Relaxed point defects in CoSi2 (Fm-3m)

Each is one defect in a periodic cell, named by the atoms that it adds and removes. Nearby atoms may have rearranged, and its site needn't be the most stable one. Unless it was free, the lattice is the bulk crystal's, which may come from another functional.

One interstitial Ga atom (Co27GaSi54), relaxed in r2SCAN with the lattice free:
82
Lattice="-7.9477 0 7.9478 0 8.1094 -7.9477 -15.8955 16.2188 -15.8955" pbc="T T T"
Co -15.894 21.659 -21.224
Si -14.558 20.345 -19.884
Co -15.894 19.001 -18.548
Co -18.57 21.659 -18.548
Si -14.507 17.753 -17.161
Si -17.23 20.345 -17.212
Co -10.606 16.217 -15.889
Co -18.564 18.958 -15.879
Si -9.271 14.886 -14.555
Si -17.219 17.549 -14.594
Si -14.569 17.549 -14.594
Si -19.868 20.272 -14.574
Co -13.234 16.217 -13.26
Co -15.894 18.885 -13.276
Co -21.172 18.958 -13.27
Si -9.334 14.682 -11.988
Si -11.92 12.163 -11.917
Si -17.22 14.88 -11.926
Si -14.568 14.88 -11.926
Si -11.9 14.886 -11.926
Si -19.888 17.549 -11.926
Si -17.22 17.555 -11.926
Si -14.568 17.555 -11.926
Co -7.946 13.434 -10.601
Co -13.218 13.55 -10.601
Co -15.894 16.217 -10.601
Co -18.57 18.885 -10.601
Si -9.282 12.09 -9.265
Si -6.61 12.09 -9.265
Si -14.558 12.236 -9.265
Si -11.92 12.163 -9.284
Si -19.888 14.886 -9.276
Si -17.22 14.88 -9.275
Si -14.568 14.88 -9.275
Si -19.888 17.549 -9.276
Si -17.22 17.555 -9.275
Co -5.287 8.108 -7.941
Co -13.224 10.848 -7.931
Co -7.946 10.776 -7.925
Co -10.616 13.477 -7.931
Co -15.894 13.55 -7.925
Si -6.621 6.777 -6.607
Si -9.271 9.44 -6.607
Si -6.621 9.44 -6.607
Si -11.92 9.475 -6.627
Si -17.21 12.163 -6.627
Si -14.577 12.163 -6.627
Si -11.92 12.163 -6.627
Si -22.517 14.886 -6.647
Si -19.868 14.851 -6.627
Co -2.658 8.108 -5.312
Co -10.616 10.848 -5.323
Co -18.564 13.477 -5.323
Co -13.224 13.477 -5.323
Co -7.946 8.108 -5.156
Si -3.972 4.053 -3.969
Si -1.335 4.126 -3.989
Si -6.559 6.572 -4.04
Si -3.992 6.777 -3.978
Si -11.9 9.44 -3.978
Si -9.334 9.644 -4.04
Si -17.23 12.09 -3.989
Si -14.558 12.09 -3.989
Co -10.449 8.108 -2.653
Ga -7.946 8.108 -2.653
Co -5.443 8.108 -2.653
Co -13.218 10.776 -2.653
Si -1.386 1.534 -1.265
Si -3.972 4.053 -1.336
Si -9.334 6.572 -1.265
Si -6.559 6.572 -1.265
Si -11.9 6.777 -1.328
Si -14.568 9.446 -1.327
Si -11.9 9.44 -1.328
Co -7.946 8.108 -0.15
Co -5.277 5.368 0.017
Si -3.972 1.365 1.321
Si -9.263 4.053 1.321
Si -6.63 4.053 1.321
Si -11.92 6.742 1.321
Si -9.271 6.777 1.301
Si -6.559 1.534 3.907
